Relaxed structures from a DFT study of the hcp Ru(0001) / Si-terminated fluorite CoSi2(111) junction

They can include metastable forms and reference structures, such as a clean host or a free molecule. Learned potentials proposed many of the starting structures, and made any amorphous part.

The stack (28 Co, 65 Ru and 56 Si atoms), relaxed in r2SCAN under constraints:
149
Lattice="9.8476 0 0 -4.9238 8.5282 0 0 0 35" pbc="T T F"
Ru 5.681 0.219 6.5
Ru 3.03 0.875 6.5
Ru 0.379 1.531 6.5
Ru 7.575 2.187 6.5
Ru 4.924 2.843 6.5
Ru 2.273 3.499 6.5
Ru -0.379 4.155 6.5
Ru 6.818 4.811 6.5
Ru 4.166 5.467 6.5
Ru 1.515 6.123 6.5
Ru -1.136 6.779 6.5
Ru -3.788 7.435 6.5
Ru 3.409 8.091 6.5
Ru 0 0 8.62
Ru 7.196 0.656 8.62
Ru 4.545 1.312 8.62
Ru 1.894 1.968 8.62
Ru -0.758 2.624 8.62
Ru 6.439 3.28 8.62
Ru 3.788 3.936 8.62
Ru 1.136 4.592 8.62
Ru -1.515 5.248 8.62
Ru 5.681 5.904 8.62
Ru 3.03 6.56 8.62
Ru 0.379 7.216 8.62
Ru -2.273 7.872 8.62
Ru 3.049 0.855 10.723
Ru 0.383 1.509 10.724
Ru 7.546 2.178 10.723
Ru 4.926 2.843 10.741
Ru 2.289 3.515 10.724
Ru -0.402 4.162 10.724
Ru 1.52 6.151 10.723
Ru -1.14 6.782 10.74
Ru 3.406 8.088 10.74
Ru 5.68 0.219 10.751
Ru 6.796 4.813 10.759
Ru 4.177 5.483 10.759
Ru -3.78 7.417 10.758
Ru 1.92 1.957 12.76
Ru -0.783 2.605 12.759
Ru 1.13 4.621 12.76
Ru 7.168 0.639 12.888
Ru 4.57 1.297 12.89
Ru 6.435 3.278 12.907
Ru 3.809 3.968 12.856
Ru -1.557 5.251 12.856
Ru 5.68 5.904 12.948
Ru 3.028 6.562 12.908
Ru 0.376 7.246 12.888
Ru -2.272 7.871 12.909
Ru 4.938 8.493 12.856
Ru 0.42 1.617 14.793
Ru 2.175 3.495 14.793
Ru -0.328 4.074 14.793
Ru 3.057 0.957 14.915
Ru 7.628 2.122 14.914
Ru 1.429 6.109 14.914
Ru 4.863 2.825 14.968
Ru -1.091 6.736 14.967
Ru 3.421 8.153 14.967
Ru 6.875 4.758 15.078
Ru 4.091 5.442 15.077
Ru -3.774 7.513 15.078
Ru 5.679 0.219 15.468
Si 0.025 0.804 16.883
Si 6.352 2.478 16.861
Si 3.078 3.556 16.883
Si -0.833 4.826 16.883
Si 5.68 5.905 16.868
Si 2.377 7.036 16.861
Si -1.534 8.2 16.86
Co 0.756 3.062 17.203
Co 7.695 0.692 17.366
Co 4.264 1.727 17.366
Co 0.159 6.766 17.367
Co 7.072 4.354 17.793
Co 3.642 5.474 17.792
Co -3.519 7.886 17.792
Si 2.145 1.46 18.346
Si -1.324 2.661 18.347
Si 1.45 5.064 18.346
Si 5.681 0.219 18.379
Si 4.988 3.8 18.487
Si -1.997 6.358 18.487
Si 4.205 7.557 18.486
Si 7.769 0.647 19.831
Si 4.268 1.813 19.831
Si 0.758 3.062 19.783
Si 0.085 6.726 19.832
Si 7.098 4.28 20.023
Si 3.568 5.491 20.023
Si -3.466 7.943 20.022
Co 5.683 0.219 20.645
Co 2.171 1.487 20.635
Co -1.311 2.627 20.635
Co 1.418 5.072 20.634
Co 4.971 3.825 20.725
Co -2.008 6.328 20.725
Co 4.238 7.562 20.725
Si 0.082 1.05 21.499
Si 6.422 2.223 21.488
Si 2.843 3.481 21.498
Si -0.643 4.656 21.499
Si 5.684 5.905 21.494
Si 2.127 7.107 21.488
Si -1.344 8.385 21.488
Si 5.685 0.22 22.998
Si 2.168 1.438 22.998
Si -1.349 2.656 22.998
Si 4.982 3.875 22.998
Si 1.465 5.093 22.998
Si -2.052 6.311 22.998
Si 4.278 7.53 22.998
Co 0.058 1.032 23.787
Co 6.389 2.25 23.787
Co 2.872 3.469 23.787
Co -0.645 4.687 23.787
Co 5.685 5.905 23.787
Co 2.168 7.123 23.787
Co -1.349 8.342 23.787
Si 7.795 0.626 24.577
Si 4.278 1.844 24.577
Si 0.761 3.062 24.577
Si 7.092 4.281 24.577
Si 3.575 5.499 24.577
Si 0.058 6.717 24.577
Si -3.459 7.936 24.577
Si 0.058 1.032 26.091
Si 6.389 2.25 26.091
Si 2.872 3.469 26.091
Si -0.645 4.687 26.091
Si 5.685 5.905 26.091
Si 2.168 7.123 26.091
Si -1.349 8.342 26.091
Co 7.795 0.626 26.88
Co 4.278 1.844 26.88
Co 0.761 3.062 26.88
Co 7.092 4.281 26.88
Co 3.575 5.499 26.88
Co 0.058 6.717 26.88
Co -3.459 7.936 26.88
Si 5.685 0.22 27.67
Si 2.168 1.438 27.67
Si -1.349 2.656 27.67
Si 4.982 3.875 27.67
Si 1.465 5.093 27.67
Si -2.052 6.311 27.67
Si 4.278 7.53 27.67

The stack (28 Co, 65 Ru and 56 Si atoms), relaxed in r2SCAN under constraints:
149
Lattice="9.8476 0 0 -4.9238 8.5282 0 0 0 35" pbc="T T F"
Ru 5.681 0.219 6.5
Ru 3.03 0.875 6.5
Ru 0.379 1.531 6.5
Ru 7.575 2.187 6.5
Ru 4.924 2.843 6.5
Ru 2.273 3.499 6.5
Ru -0.379 4.155 6.5
Ru 6.818 4.811 6.5
Ru 4.166 5.467 6.5
Ru 1.515 6.123 6.5
Ru -1.136 6.779 6.5
Ru -3.788 7.435 6.5
Ru 3.409 8.091 6.5
Ru 0 0 8.62
Ru 7.196 0.656 8.62
Ru 4.545 1.312 8.62
Ru 1.894 1.968 8.62
Ru -0.758 2.624 8.62
Ru 6.439 3.28 8.62
Ru 3.788 3.936 8.62
Ru 1.136 4.592 8.62
Ru -1.515 5.248 8.62
Ru 5.681 5.904 8.62
Ru 3.03 6.56 8.62
Ru 0.379 7.216 8.62
Ru -2.273 7.872 8.62
Ru 3.054 0.861 10.712
Ru 0.353 1.516 10.711
Ru 7.557 2.181 10.745
Ru 4.941 2.848 10.731
Ru 2.27 3.528 10.711
Ru -0.394 4.167 10.731
Ru 4.169 5.483 10.745
Ru -1.124 6.768 10.745
Ru -3.793 7.417 10.73
Ru 5.692 0.212 10.755
Ru 6.816 4.811 10.77
Ru 1.513 6.138 10.755
Ru 3.395 8.084 10.755
Ru 1.892 1.968 12.687
Ru 4.566 1.314 12.843
Ru -0.776 2.62 12.816
Ru 3.792 3.951 12.818
Ru 1.121 4.61 12.843
Ru -2.264 7.859 12.817
Ru 4.913 8.507 12.842
Ru 7.193 0.64 12.93
Ru 6.441 3.297 12.921
Ru -1.535 5.244 12.921
Ru 5.693 5.892 12.921
Ru 3.014 6.568 12.931
Ru 0.391 7.223 12.931
Ru 2.989 0.93 14.802
Ru 0.443 1.537 14.802
Ru 2.243 3.439 14.803
Ru 4.88 2.881 14.924
Ru -0.394 4.099 14.92
Ru -3.735 7.455 14.923
Ru 7.654 2.203 14.975
Ru 4.14 5.39 14.975
Ru -1.192 6.841 14.974
Ru 3.437 8.104 15.045
Ru 5.655 0.24 15.05
Ru 1.507 6.089 15.052
Ru 6.817 4.813 15.45
Si 3.46 0.231 16.918
Si -0.384 1.497 16.923
Si 6.163 2.588 16.882
Si 2.625 4.19 16.92
Si -0.759 5.359 16.879
Si 5.225 6.494 16.883
Si 1.9 7.656 16.932
Co 1.9 1.97 17.248
Co -1.61 3.307 17.379
Co 4.805 4.343 17.383
Co -2.421 6.793 17.381
Co 5.423 0.701 17.789
Co 1.24 5.66 17.793
Co 3.963 8.085 17.785
Si 3.979 2.378 18.366
Si 0.507 3.57 18.366
Si 6.822 4.814 18.398
Si -3.71 8.494 18.365
Si 7.517 1.216 18.483
Si 3.362 6.014 18.485
Si -0.255 7.214 18.486
Si 1.898 1.972 19.803
Si -1.611 3.215 19.847
Si 4.73 4.389 19.847
Si -2.346 6.838 19.848
Si 5.41 0.754 20.023
Si 1.197 5.621 20.025
Si 4.013 8.067 20.02
Co 7.535 1.203 20.725
Co 3.971 2.403 20.652
Co 0.486 3.551 20.651
Co 6.821 4.814 20.655
Co 3.339 6.001 20.727
Co -0.256 7.237 20.727
Co -3.689 8.488 20.651
Si 3.302 0.374 21.508
Si -0.189 1.552 21.507
Si 6.088 2.807 21.497
Si 2.576 3.986 21.508
Si -0.924 5.183 21.498
Si 5.449 6.452 21.497
Si 1.897 7.657 21.501
Si 7.523 1.159 23.006
Si 4.006 2.377 23.006
Si 0.489 3.595 23.006
Si 6.82 4.813 23.006
Si 3.303 6.032 23.006
Si -0.214 7.25 23.006
Si -3.731 8.468 23.006
Co 3.303 0.346 23.796
Co -0.214 1.565 23.796
Co 6.116 2.783 23.796
Co 2.599 4.001 23.796
Co -0.918 5.22 23.796
Co 5.413 6.438 23.796
Co 1.896 7.656 23.796
Si 5.413 0.752 24.585
Si 1.896 1.971 24.585
Si -1.621 3.189 24.585
Si 4.71 4.407 24.585
Si 1.193 5.626 24.585
Si -2.324 6.844 24.585
Si 4.006 8.062 24.585
Si 3.303 0.346 26.099
Si -0.214 1.565 26.099
Si 6.116 2.783 26.099
Si 2.599 4.001 26.099
Si -0.918 5.22 26.099
Si 5.413 6.438 26.099
Si 1.896 7.656 26.099
Co 5.413 0.752 26.889
Co 1.896 1.971 26.889
Co -1.621 3.189 26.889
Co 4.71 4.407 26.889
Co 1.193 5.626 26.889
Co -2.324 6.844 26.889
Co 4.006 8.062 26.889
Si 7.523 1.159 27.678
Si 4.006 2.377 27.678
Si 0.489 3.595 27.678
Si 6.82 4.813 27.678
Si 3.303 6.032 27.678
Si -0.214 7.25 27.678
Si -3.731 8.468 27.678

The stack (28 Co, 63 Ru and 56 Si atoms), relaxed in r2SCAN under constraints:
147
Lattice="9.8476 0 0 -4.9238 8.5282 0 0 0 35" pbc="T T F"
Ru 5.681 0.219 6.5
Ru 3.03 0.875 6.5
Ru 0.379 1.531 6.5
Ru 7.575 2.187 6.5
Ru 4.924 2.843 6.5
Ru 2.273 3.499 6.5
Ru -0.379 4.155 6.5
Ru 6.818 4.811 6.5
Ru 4.166 5.467 6.5
Ru 1.515 6.123 6.5
Ru -1.136 6.779 6.5
Ru -3.788 7.435 6.5
Ru 3.409 8.091 6.5
Ru 0 0 8.62
Ru 7.196 0.656 8.62
Ru 4.545 1.312 8.62
Ru 1.894 1.968 8.62
Ru -0.758 2.624 8.62
Ru 6.439 3.28 8.62
Ru 3.788 3.936 8.62
Ru 1.136 4.592 8.62
Ru -1.515 5.248 8.62
Ru 5.681 5.904 8.62
Ru 3.03 6.56 8.62
Ru 0.379 7.216 8.62
Ru -2.273 7.872 8.62
Ru 5.666 0.208 10.745
Ru 3.026 0.872 10.744
Ru 0.381 1.524 10.741
Ru 7.573 2.191 10.733
Ru 4.925 2.834 10.737
Ru 2.279 3.496 10.734
Ru -0.374 4.147 10.741
Ru 6.822 4.806 10.743
Ru 4.164 5.473 10.736
Ru 1.497 6.13 10.723
Ru -1.126 6.768 10.745
Ru -3.797 7.426 10.734
Ru 3.415 8.11 10.722
Ru 0.005 0.006 12.849
Ru 7.175 0.669 12.843
Ru 1.876 1.955 12.847
Ru -0.739 2.597 12.849
Ru 6.37 3.338 12.824
Ru 3.883 3.95 12.816
Ru 1.176 4.6 12.831
Ru 5.663 5.803 12.835
Ru 2.999 6.6 12.808
Ru -2.28 7.823 12.841
Ru 4.542 1.314 12.85
Ru -1.513 5.225 12.856
Ru 0.376 7.202 12.937
Ru 2.904 0.755 14.868
Ru 7.457 2.31 14.876
Ru 2.486 3.536 14.885
Ru -0.188 4.07 14.869
Ru -3.813 7.252 14.889
Ru 3.382 8.242 14.891
Ru 5.704 0.219 15.031
Ru 0.378 1.504 15.026
Si 3.858 5.877 14.995
Ru 1.504 6.093 15.045
Ru -1.149 6.784 15.026
Ru 5.385 4.313 15.578
Si 4.55 2.2 15.783
Si -2.25 4.785 15.778
Si 1.743 0.019 16.822
Si 8.29 1.135 16.818
Si 1.055 3.464 16.819
Si 0.397 7.214 16.871
Co 3.999 0.418 17.271
Co 6.698 2.707 17.313
Co 3.224 4.046 17.287
Co -0.434 5.194 17.261
Co 6.054 6.387 17.301
Co 2.563 7.527 17.262
Co 0.423 1.549 17.731
Si 6.105 0.71 18.193
Si 2.614 2.013 18.207
Si -1.09 3.196 18.227
Si 5.323 4.38 18.157
Si 1.791 5.55 18.186
Si -1.758 6.85 18.185
Si 4.635 7.947 18.224
Si 3.942 0.331 19.647
Si 3.239 3.987 19.647
Si -0.332 5.194 19.645
Si 2.525 7.586 19.649
Si 6.71 2.756 19.658
Si 6.024 6.376 19.658
Si 0.397 1.527 19.898
Co 6.052 0.696 20.449
Co 1.784 5.577 20.448
Co -1.711 6.833 20.445
Co 2.55 1.955 20.484
Co -1.038 3.18 20.496
Co 5.324 4.367 20.471
Co 4.617 7.986 20.498
Si 8.13 1.114 21.28
Si 4.659 2.327 21.272
Si 1.099 3.568 21.28
Si -2.428 4.812 21.273
Si 3.892 5.964 21.273
Si 0.396 7.21 21.261
Si -3.104 8.433 21.278
Si 6.026 0.709 22.784
Si 2.509 1.928 22.784
Si -1.008 3.146 22.784
Si 5.323 4.364 22.784
Si 1.806 5.583 22.784
Si -1.711 6.801 22.784
Si 4.62 8.019 22.784
Co 8.137 1.115 23.573
Co 4.62 2.334 23.573
Co 1.103 3.552 23.573
Co -2.414 4.77 23.573
Co 3.916 5.989 23.573
Co 0.399 7.207 23.573
Co -3.118 8.425 23.573
Si 3.916 0.303 24.363
Si 0.399 1.522 24.363
Si 6.73 2.74 24.363
Si 3.213 3.958 24.363
Si -0.304 5.177 24.363
Si 6.026 6.395 24.363
Si 2.509 7.613 24.363
Si 8.137 1.115 25.877
Si 4.62 2.334 25.877
Si 1.103 3.552 25.877
Si -2.414 4.77 25.877
Si 3.916 5.989 25.877
Si 0.399 7.207 25.877
Si -3.118 8.425 25.877
Co 3.916 0.303 26.666
Co 0.399 1.522 26.666
Co 6.73 2.74 26.666
Co 3.213 3.958 26.666
Co -0.304 5.177 26.666
Co 6.026 6.395 26.666
Co 2.509 7.613 26.666
Si 6.026 0.709 27.456
Si 2.509 1.928 27.456
Si -1.008 3.146 27.456
Si 5.323 4.364 27.456
Si 1.806 5.583 27.456
Si -1.711 6.801 27.456
Si 4.62 8.019 27.456

The stack (29 Co, 65 Ru and 58 Si atoms), relaxed in r2SCAN under constraints:
152
Lattice="9.8476 0 0 -4.9238 8.5282 0 0 0 35" pbc="T T F"
Ru 5.681 0.219 6.5
Ru 3.03 0.875 6.5
Ru 0.379 1.531 6.5
Ru 7.575 2.187 6.5
Ru 4.924 2.843 6.5
Ru 2.273 3.499 6.5
Ru -0.379 4.155 6.5
Ru 6.818 4.811 6.5
Ru 4.166 5.467 6.5
Ru 1.515 6.123 6.5
Ru -1.136 6.779 6.5
Ru -3.788 7.435 6.5
Ru 3.409 8.091 6.5
Ru 0 0 8.62
Ru 7.196 0.656 8.62
Ru 4.545 1.312 8.62
Ru 1.894 1.968 8.62
Ru -0.758 2.624 8.62
Ru 6.439 3.28 8.62
Ru 3.788 3.936 8.62
Ru 1.136 4.592 8.62
Ru -1.515 5.248 8.62
Ru 5.681 5.904 8.62
Ru 3.03 6.56 8.62
Ru 0.379 7.216 8.62
Ru -2.273 7.872 8.62
Ru 5.686 0.217 10.744
Ru 3.049 0.862 10.713
Ru 0.369 1.516 10.715
Ru 7.554 2.183 10.728
Ru 4.928 2.855 10.743
Ru 2.283 3.521 10.718
Ru -0.395 4.163 10.725
Ru 4.176 5.472 10.745
Ru 1.522 6.133 10.729
Ru -1.141 6.776 10.729
Ru -3.786 7.409 10.731
Ru 3.396 8.086 10.739
Ru 6.799 4.809 10.759
Ru 1.917 1.972 12.726
Ru 4.616 1.311 12.842
Ru -0.791 2.628 12.789
Ru 1.124 4.62 12.801
Ru 0.362 7.255 12.824
Ru 4.927 8.471 12.818
Ru 7.152 0.655 12.869
Ru 6.438 3.286 12.929
Ru 3.802 3.962 12.884
Ru -1.553 5.27 12.856
Ru 3.05 6.554 12.907
Ru -2.282 7.844 12.857
Ru 5.671 5.886 12.964
Ru 0.439 1.528 14.739
Ru 3.065 0.887 14.794
Ru 2.226 3.465 14.856
Ru -0.392 4.133 14.915
Ru 1.488 6.247 14.937
Ru 7.606 2.145 14.986
Ru 4.911 2.808 15.022
Ru -1.1 6.874 14.986
Ru 3.351 8.121 14.971
Ru 4.109 5.446 15.144
Ru -3.756 7.431 15.091
Ru 6.778 4.771 15.177
Ru 5.675 0.274 15.598
Si -0.021 0.215 16.685
Si -0.334 2.592 16.733
Si 1.178 4.768 16.677
Si -1.336 5.293 16.736
Co 1.92 1.648 16.79
Si 3.406 3.583 16.86
Si -1.507 8.321 16.94
Si 6.35 2.642 17.005
Si 5.583 5.95 17.045
Si 2.376 7.26 17.006
Co 7.846 0.933 17.569
Co 0.172 6.862 17.584
Co 4.358 1.775 17.724
Co 3.478 5.534 17.992
Co -3.446 7.921 18.018
Co 7.016 4.498 18.096
Co 1.067 3.288 18.329
Si 5.802 0.338 18.671
Si 4.954 3.943 18.809
Si -1.952 6.473 18.837
Si 4.25 7.609 18.793
Si 2.296 1.4 18.89
Si -1.308 2.927 18.868
Si 1.416 5.388 18.965
Si 7.839 0.816 20.132
Si 4.337 1.955 20.19
Si 0.062 6.929 20.244
Si 3.574 5.642 20.324
Si -3.457 8.067 20.322
Si 7.081 4.452 20.358
Si 0.735 3.273 20.503
Co 5.744 0.378 20.976
Co 4.266 7.71 21.035
Co 2.211 1.623 21.068
Co -1.364 2.789 21.099
Co 4.957 3.998 21.067
Co -2.006 6.49 21.088
Co 1.448 5.33 21.154
Si 3.623 -0.001 21.899
Si 0.079 1.178 21.903
Si 6.384 2.393 21.898
Si 2.872 3.658 21.923
Si -0.662 4.848 21.923
Si 5.688 6.066 21.883
Si 2.198 7.336 21.92
Si 5.699 0.389 23.403
Si 2.182 1.607 23.403
Si -1.335 2.825 23.403
Si 4.995 4.044 23.403
Si 1.478 5.262 23.403
Si -2.039 6.48 23.403
Si 4.292 7.699 23.403
Co 0.072 1.201 24.193
Co 6.402 2.419 24.193
Co 2.885 3.638 24.193
Co -0.632 4.856 24.193
Co 5.699 6.074 24.193
Co 2.182 7.293 24.193
Co -1.335 8.511 24.193
Si 7.809 0.795 24.982
Si 4.292 2.013 24.982
Si 0.775 3.231 24.982
Si 7.106 4.45 24.982
Si 3.589 5.668 24.982
Si 0.072 6.886 24.982
Si -3.445 8.105 24.982
Si 0.072 1.201 26.496
Si 6.402 2.419 26.496
Si 2.885 3.638 26.496
Si -0.632 4.856 26.496
Si 5.699 6.074 26.496
Si 2.182 7.293 26.496
Si -1.335 8.511 26.496
Co 7.809 0.795 27.286
Co 4.292 2.013 27.286
Co 0.775 3.231 27.286
Co 7.106 4.45 27.286
Co 3.589 5.668 27.286
Co 0.072 6.886 27.286
Co -3.445 8.105 27.286
Si 5.699 0.389 28.075
Si 2.182 1.607 28.075
Si -1.335 2.825 28.075
Si 4.995 4.044 28.075
Si 1.478 5.262 28.075
Si -2.039 6.48 28.075
Si 4.292 7.699 28.075

One of the parted halves (65 Ru atoms), relaxed in r2SCAN with the first 26 atoms held:
65
Lattice="9.8476 0 0 -4.9238 8.5282 0 0 0 35" pbc="T T F"
Ru 5.681 0.219 6.5
Ru 3.03 0.875 6.5
Ru 0.379 1.531 6.5
Ru 7.575 2.187 6.5
Ru 4.924 2.843 6.5
Ru 2.273 3.499 6.5
Ru -0.379 4.155 6.5
Ru 6.818 4.811 6.5
Ru 4.166 5.467 6.5
Ru 1.515 6.123 6.5
Ru -1.136 6.779 6.5
Ru -3.788 7.435 6.5
Ru 3.409 8.091 6.5
Ru 0 0 8.62
Ru 7.196 0.656 8.62
Ru 4.545 1.312 8.62
Ru 1.894 1.968 8.62
Ru -0.758 2.624 8.62
Ru 6.439 3.28 8.62
Ru 3.788 3.936 8.62
Ru 1.136 4.592 8.62
Ru -1.515 5.248 8.62
Ru 5.681 5.904 8.62
Ru 3.03 6.56 8.62
Ru 0.379 7.216 8.62
Ru -2.273 7.872 8.62
Ru 5.678 0.219 10.74
Ru 3.027 0.875 10.74
Ru 0.376 1.531 10.74
Ru 7.572 2.187 10.74
Ru 4.921 2.843 10.74
Ru 2.269 3.499 10.74
Ru -0.382 4.155 10.74
Ru 6.814 4.811 10.74
Ru 4.163 5.467 10.74
Ru 1.512 6.123 10.741
Ru -1.14 6.779 10.74
Ru -3.791 7.435 10.741
Ru 3.405 8.091 10.74
Ru -0.001 0 12.878
Ru 7.196 0.657 12.879
Ru 4.545 1.312 12.878
Ru 1.893 1.969 12.878
Ru -0.758 2.625 12.877
Ru 6.438 3.281 12.878
Ru 3.787 3.937 12.878
Ru 1.136 4.592 12.878
Ru -1.515 5.249 12.879
Ru 5.68 5.905 12.878
Ru 3.029 6.561 12.878
Ru 0.378 7.217 12.877
Ru -2.273 7.873 12.878
Ru 5.681 0.221 14.912
Ru 3.026 0.878 14.912
Ru 0.377 1.532 14.912
Ru 7.573 2.19 14.912
Ru 4.923 2.843 14.913
Ru 2.272 3.502 14.912
Ru -0.38 4.156 14.912
Ru 6.815 4.814 14.912
Ru 4.164 5.468 14.912
Ru 1.512 6.126 14.913
Ru -1.138 6.779 14.912
Ru -3.787 7.438 14.912
Ru 3.407 8.092 14.912

One of the parted halves (28 Co and 56 Si atoms), relaxed in r2SCAN with the first 42 atoms held:
84
Lattice="9.8476 0 0 -4.9238 8.5282 0 0 0 35" pbc="T T F"
Si 5.685 0.22 22.998
Si 2.168 1.438 22.998
Si -1.349 2.656 22.998
Si 4.982 3.875 22.998
Si 1.465 5.093 22.998
Si -2.052 6.311 22.998
Si 4.278 7.53 22.998
Co 0.058 1.032 23.787
Co 6.389 2.25 23.787
Co 2.872 3.469 23.787
Co -0.645 4.687 23.787
Co 5.685 5.905 23.787
Co 2.168 7.123 23.787
Co -1.349 8.342 23.787
Si 7.795 0.626 24.577
Si 4.278 1.844 24.577
Si 0.761 3.062 24.577
Si 7.092 4.281 24.577
Si 3.575 5.499 24.577
Si 0.058 6.717 24.577
Si -3.459 7.936 24.577
Si 0.058 1.032 26.091
Si 6.389 2.25 26.091
Si 2.872 3.469 26.091
Si -0.645 4.687 26.091
Si 5.685 5.905 26.091
Si 2.168 7.123 26.091
Si -1.349 8.342 26.091
Co 7.795 0.626 26.88
Co 4.278 1.844 26.88
Co 0.761 3.062 26.88
Co 7.092 4.281 26.88
Co 3.575 5.499 26.88
Co 0.058 6.717 26.88
Co -3.459 7.936 26.88
Si 5.685 0.22 27.67
Si 2.168 1.438 27.67
Si -1.349 2.656 27.67
Si 4.982 3.875 27.67
Si 1.465 5.093 27.67
Si -2.052 6.311 27.67
Si 4.278 7.53 27.67
Si 0.054 1.03 16.93
Si 6.385 2.248 16.932
Si 2.869 3.466 16.93
Si -0.65 4.685 16.93
Si 5.681 5.903 16.931
Si 2.165 7.122 16.93
Si -1.352 8.34 16.931
Co 7.794 0.623 17.612
Co 4.277 1.841 17.612
Co 0.76 3.06 17.611
Co 7.091 4.278 17.613
Co 3.573 5.496 17.611
Co 0.057 6.714 17.611
Co -3.46 7.932 17.612
Si 5.684 0.217 18.397
Si 2.167 1.435 18.396
Si -1.349 2.654 18.396
Si 4.98 3.872 18.396
Si 1.464 5.09 18.396
Si -2.053 6.308 18.396
Si 4.278 7.527 18.396
Si 7.793 0.625 19.906
Si 4.275 1.842 19.906
Si 0.759 3.061 19.905
Si 7.089 4.279 19.906
Si 3.572 5.498 19.905
Si 0.055 6.716 19.905
Si -3.462 7.934 19.905
Co 5.683 0.218 20.701
Co 2.166 1.437 20.701
Co -1.351 2.655 20.701
Co 4.979 3.874 20.701
Co 1.462 5.092 20.701
Co -2.055 6.311 20.701
Co 4.276 7.528 20.701
Si 0.057 1.031 21.475
Si 6.388 2.249 21.475
Si 2.87 3.468 21.475
Si -0.646 4.686 21.475
Si 5.684 5.904 21.475
Si 2.168 7.122 21.476
Si -1.35 8.341 21.475
